Relaxed structures: Pnma SrCaSn(100) on Fm-3m MgSe(100)

3 cells of SrCaSn(100) on 10 of MgSe(100), with [01-1] along [010]; the film is strained by +3.5% and −3.1% in the plane and +0.0% along its normal. The learned potential PET-MAD placed the film on the substrate, for up to three pairs of terminations. DFT then relaxed up to 6 Å on each side of the interface, with the rest of the substrate held and the rest of the film rigid, and the same atoms of each slab alone.

The interface (36 Ca, 70 Mg, 70 Se, 36 Sn and 36 Sr atoms), relaxed in r2SCAN+rVV10:
248
Lattice="-7.7089 7.7089 0 -11.5633 -7.7089 0 0 0 57.6" pbc="T T F"
Se -9.63 -5.789 6.968
Se -13.484 -1.935 6.968
Se -9.63 -1.935 6.968
Se -5.775 -1.935 6.968
Se -13.484 1.92 6.968
Se -9.63 1.92 6.968
Se -5.775 1.92 6.968
Se -1.921 1.92 6.968
Se -9.63 5.774 6.968
Se -5.775 5.774 6.968
Mg -11.558 -3.858 7.181
Mg -7.704 -3.858 7.181
Mg -15.412 -0.004 7.181
Mg -11.558 -0.004 7.181
Mg -7.704 -0.004 7.181
Mg -3.849 -0.004 7.181
Mg -11.558 3.851 7.181
Mg -7.704 3.851 7.181
Mg -3.849 3.851 7.181
Mg -7.703 7.705 7.181
Mg -13.49 -5.781 9.704
Mg -9.635 -5.781 9.704
Mg -17.344 -1.926 9.704
Mg -13.49 -1.926 9.704
Mg -9.635 -1.926 9.704
Mg -5.781 -1.926 9.704
Mg -13.49 1.928 9.704
Mg -9.635 1.928 9.704
Mg -5.781 1.928 9.704
Mg -9.635 5.783 9.704
Se -11.565 -3.857 9.811
Se -7.71 -3.857 9.811
Se -15.419 -0.003 9.811
Se -11.565 -0.003 9.811
Se -7.711 -0.003 9.811
Se -3.856 -0.003 9.811
Se -11.565 3.852 9.811
Se -7.71 3.852 9.811
Se -3.856 3.852 9.811
Se -7.711 7.706 9.811
Se -9.636 -5.782 12.499
Mg -11.563 -3.854 12.499
Mg -7.709 -3.854 12.499
Se -13.491 -1.927 12.499
Se -9.636 -1.927 12.499
Se -5.782 -1.927 12.499
Mg -15.418 0 12.499
Mg -11.563 0 12.499
Mg -7.709 0 12.499
Mg -3.854 0 12.499
Mg 0 0 12.499
Se -13.491 1.927 12.499
Se -9.636 1.927 12.499
Se -5.782 1.927 12.499
Se -1.927 1.927 12.499
Mg -11.563 3.854 12.499
Mg -7.709 3.854 12.499
Mg -3.854 3.854 12.499
Se -9.636 5.782 12.499
Se -5.782 5.782 12.499
Mg -9.636 -5.782 15.224
Se -11.563 -3.854 15.224
Se -7.709 -3.854 15.224
Mg -13.491 -1.927 15.224
Mg -9.636 -1.927 15.224
Mg -5.782 -1.927 15.224
Se -15.418 0 15.224
Se -11.563 0 15.224
Se -7.709 0 15.224
Se -3.854 0 15.224
Se 0 0 15.224
Mg -13.491 1.927 15.224
Mg -9.636 1.927 15.224
Mg -5.782 1.927 15.224
Mg -1.927 1.927 15.224
Se -11.563 3.854 15.224
Se -7.709 3.854 15.224
Se -3.854 3.854 15.224
Mg -9.636 5.782 15.224
Mg -5.782 5.782 15.224
Se -9.636 -5.782 17.95
Mg -11.563 -3.854 17.95
Mg -7.709 -3.854 17.95
Se -13.491 -1.927 17.95
Se -9.636 -1.927 17.95
Se -5.782 -1.927 17.95
Mg -15.418 0 17.95
Mg -11.563 0 17.95
Mg -7.709 0 17.95
Mg -3.854 0 17.95
Mg 0 0 17.95
Se -13.491 1.927 17.95
Se -9.636 1.927 17.95
Se -5.782 1.927 17.95
Se -1.927 1.927 17.95
Mg -11.563 3.854 17.95
Mg -7.709 3.854 17.95
Mg -3.854 3.854 17.95
Se -9.636 5.782 17.95
Se -5.782 5.782 17.95
Se -11.536 -3.817 20.567
Se -11.575 0.011 20.646
Se -0.011 0.006 20.636
Se -7.707 3.834 20.649
Se -3.874 3.851 20.581
Mg -13.482 -5.772 20.715
Mg -9.647 -5.761 20.726
Mg -17.361 -1.907 20.732
Mg -13.541 -1.908 20.678
Mg -9.597 -1.895 20.745
Se -7.683 -0.024 20.721
Se -3.834 -0.005 20.739
Se -15.425 0.059 20.672
Mg -5.772 1.894 20.743
Mg -13.47 1.987 20.712
Se -11.574 3.831 20.675
Mg -9.684 5.721 20.728
Se -7.693 -3.836 20.78
Mg -5.704 -1.964 20.818
Mg -9.668 1.952 20.768
Mg -11.611 -3.708 23.079
Mg -3.895 3.867 23.135
Mg -11.706 -0.053 23.204
Mg -0.012 0.004 23.233
Mg -7.652 3.782 23.247
Mg -15.506 -0.021 23.306
Se -13.574 -1.948 23.372
Mg -7.583 -0.01 23.381
Se -13.428 -5.66 23.466
Se -9.716 -5.735 23.511
Mg -7.706 -3.822 23.467
Mg -3.74 0.069 23.452
Se -9.61 1.845 23.546
Se -5.719 1.957 23.507
Se -9.569 5.767 23.459
Se -5.793 5.782 23.484
Se -9.687 -1.903 23.588
Se -5.729 -1.915 23.734
Se -13.581 1.837 23.731
Mg -11.552 3.585 24.599
Sr -11.308 -4.987 26.251
Sr -10.031 0.18 26.268
Sr -8.836 5.593 26.385
Ca -4.98 -1.268 26.721
Ca -13.754 1.282 26.775
Ca -15.011 -3.801 26.967
Sn -11.298 3.428 27.468
Sn -12.533 -1.763 27.621
Sn -2.329 0.77 27.573
Sn -8.691 -5.565 28.181
Sn -7.497 -0.391 28.217
Sn -6.165 4.736 28.19
Ca -9.611 -2.623 28.748
Ca -8.319 2.579 28.72
Ca -18.584 -0.01 28.788
Sr -6.186 -3.592 29.756
Sr -15.153 -0.998 29.758
Sr -4.91 1.533 29.757
Sr -12.53 -4.498 30.151
Sr -11.224 0.551 30.15
Sr -9.963 5.801 30.165
Ca -9.006 -5.537 31.328
Ca -7.725 -0.401 31.332
Ca -6.432 4.736 31.311
Sn -9.973 -2.545 31.975
Sn -18.966 0.025 31.975
Sn -8.688 2.594 31.975
Sn -15.112 -3.832 32.262
Sn -4.834 -1.262 32.262
Sn -13.827 1.308 32.262
Ca -12.867 -1.684 32.956
Ca -2.588 0.886 32.956
Ca -11.582 3.455 32.956
Sr -7.373 -3.239 34.06
Sr -16.367 -0.67 34.06
Sr -6.088 1.9 34.06
Sr -11.327 -4.863 34.384
Sr -10.042 0.277 34.384
Sr -8.757 5.416 34.384
Ca -14.825 -3.856 35.493
Ca -4.547 -1.287 35.493
Ca -13.54 1.283 35.493
Sn -12.582 -1.71 36.188
Sn -2.304 0.859 36.188
Sn -11.298 3.429 36.188
Sn -8.725 -5.563 36.469
Sn -7.44 -0.424 36.469
Sn -6.155 4.716 36.469
Ca -9.685 -2.569 37.164
Ca -18.679 0 37.164
Ca -8.4 2.57 37.164
Sr -6.189 -3.58 38.276
Sr -15.183 -1.01 38.276
Sr -4.904 1.559 38.276
Sr -12.514 -4.53 38.594
Sr -11.229 0.609 38.594
Sr -9.945 5.748 38.594
Ca -9.014 -5.537 39.701
Ca -7.729 -0.398 39.701
Ca -6.444 4.742 39.701
Sn -9.973 -2.545 40.394
Sn -18.966 0.025 40.394
Sn -8.688 2.594 40.394
Sn -15.112 -3.832 40.682
Sn -4.834 -1.262 40.682
Sn -13.827 1.308 40.682
Ca -12.867 -1.684 41.375
Ca -2.588 0.886 41.375
Ca -11.582 3.455 41.375
Sr -7.373 -3.239 42.48
Sr -16.367 -0.67 42.48
Sr -6.088 1.9 42.48
Sr -11.327 -4.863 42.803
Sr -10.042 0.277 42.803
Sr -8.757 5.416 42.803
Ca -14.825 -3.856 43.912
Ca -4.547 -1.287 43.912
Ca -13.54 1.283 43.912
Sn -12.582 -1.71 44.607
Sn -2.304 0.859 44.607
Sn -11.298 3.429 44.607
Sn -8.725 -5.563 44.889
Sn -7.44 -0.424 44.889
Sn -6.155 4.716 44.889
Ca -9.689 -2.567 45.528
Ca -18.682 0.002 45.528
Ca -8.404 2.572 45.528
Sr -6.202 -3.574 46.705
Sr -15.196 -1.004 46.705
Sr -4.917 1.566 46.705
Sr -12.521 -4.52 47.078
Sr -11.237 0.619 47.078
Sr -9.952 5.758 47.078
Ca -9.097 -5.529 48.105
Ca -7.812 -0.389 48.105
Ca -6.527 4.75 48.105
Sn -9.949 -2.57 48.658
Sn -18.943 -0.001 48.658
Sn -8.664 2.569 48.658
Sn -15.149 -3.784 49.36
Sn -4.87 -1.215 49.36
Sn -13.864 1.355 49.36
Ca -12.626 -1.738 49.897
Ca -2.347 0.832 49.897
Ca -11.341 3.402 49.897
Sr -7.354 -3.265 50.592
Sr -16.348 -0.695 50.592
Sr -6.069 1.874 50.592

The strained slab of Pnma SrCaSn(100) alone (36 Ca, 36 Sn and 36 Sr atoms), relaxed in r2SCAN+rVV10:
108
Lattice="-7.7089 7.7089 0 -11.5633 -7.7089 0 0 0 38.4" pbc="T T F"
Sr -11.419 -4.804 7.05
Sr -10.134 0.334 7.05
Sr -8.849 5.473 7.051
Ca -15.094 -3.791 7.737
Ca -4.815 -1.22 7.736
Ca -13.81 1.348 7.738
Sn -12.578 -1.736 8.301
Sn -2.299 0.833 8.302
Sn -11.293 3.402 8.302
Sn -8.795 -5.503 8.947
Sn -7.509 -0.366 8.947
Sn -6.224 4.773 8.947
Ca -9.634 -2.552 9.517
Ca -18.625 0.016 9.516
Ca -8.347 2.586 9.516
Sr -6.208 -3.567 10.552
Sr -15.2 -1.001 10.555
Sr -4.923 1.571 10.554
Sr -12.515 -4.51 10.947
Sr -11.232 0.634 10.946
Sr -9.947 5.771 10.945
Ca -9.028 -5.521 12.089
Ca -7.744 -0.382 12.089
Ca -6.46 4.758 12.089
Sn -9.996 -2.525 12.745
Sn -18.99 0.044 12.745
Sn -8.711 2.614 12.745
Sn -15.135 -3.812 13.033
Sn -4.857 -1.242 13.033
Sn -13.85 1.327 13.033
Ca -12.89 -1.664 13.726
Ca -2.612 0.905 13.726
Ca -11.605 3.475 13.726
Sr -7.396 -3.22 14.831
Sr -16.39 -0.65 14.831
Sr -6.111 1.92 14.831
Sr -11.35 -4.843 15.154
Sr -10.065 0.296 15.154
Sr -8.78 5.435 15.154
Ca -14.848 -3.837 16.263
Ca -4.57 -1.267 16.263
Ca -13.564 1.303 16.263
Sn -12.605 -1.691 16.958
Sn -2.327 0.879 16.958
Sn -11.321 3.448 16.958
Sn -8.748 -5.543 17.239
Sn -7.463 -0.404 17.239
Sn -6.179 4.735 17.239
Ca -9.708 -2.55 17.934
Ca -18.702 0.02 17.934
Ca -8.423 2.589 17.934
Sr -6.212 -3.56 19.046
Sr -15.206 -0.991 19.046
Sr -4.928 1.579 19.046
Sr -12.537 -4.511 19.364
Sr -11.253 0.629 19.364
Sr -9.968 5.768 19.364
Ca -9.037 -5.517 20.471
Ca -7.752 -0.378 20.471
Ca -6.467 4.761 20.471
Sn -9.996 -2.525 21.165
Sn -18.99 0.044 21.165
Sn -8.711 2.614 21.165
Sn -15.135 -3.812 21.452
Sn -4.857 -1.242 21.452
Sn -13.85 1.327 21.452
Ca -12.89 -1.664 22.146
Ca -2.612 0.905 22.146
Ca -11.605 3.475 22.146
Sr -7.396 -3.22 23.25
Sr -16.39 -0.65 23.25
Sr -6.111 1.92 23.25
Sr -11.35 -4.843 23.574
Sr -10.065 0.296 23.574
Sr -8.78 5.435 23.574
Ca -14.848 -3.837 24.683
Ca -4.57 -1.267 24.683
Ca -13.564 1.303 24.683
Sn -12.605 -1.691 25.377
Sn -2.327 0.879 25.377
Sn -11.321 3.448 25.377
Sn -8.748 -5.543 25.659
Sn -7.463 -0.404 25.659
Sn -6.179 4.735 25.659
Ca -9.712 -2.548 26.298
Ca -18.705 0.022 26.298
Ca -8.427 2.591 26.298
Sr -6.225 -3.554 27.475
Sr -15.219 -0.984 27.475
Sr -4.94 1.585 27.475
Sr -12.544 -4.501 27.849
Sr -11.26 0.638 27.849
Sr -9.975 5.778 27.849
Ca -9.12 -5.509 28.875
Ca -7.835 -0.37 28.875
Ca -6.55 4.769 28.875
Sn -9.972 -2.551 29.429
Sn -18.966 0.019 29.429
Sn -8.687 2.588 29.429
Sn -15.172 -3.765 30.131
Sn -4.893 -1.195 30.131
Sn -13.887 1.375 30.131
Ca -12.649 -1.718 30.667
Ca -2.371 0.852 30.667
Ca -11.364 3.421 30.667
Sr -7.377 -3.245 31.363
Sr -16.371 -0.676 31.363
Sr -6.093 1.894 31.363
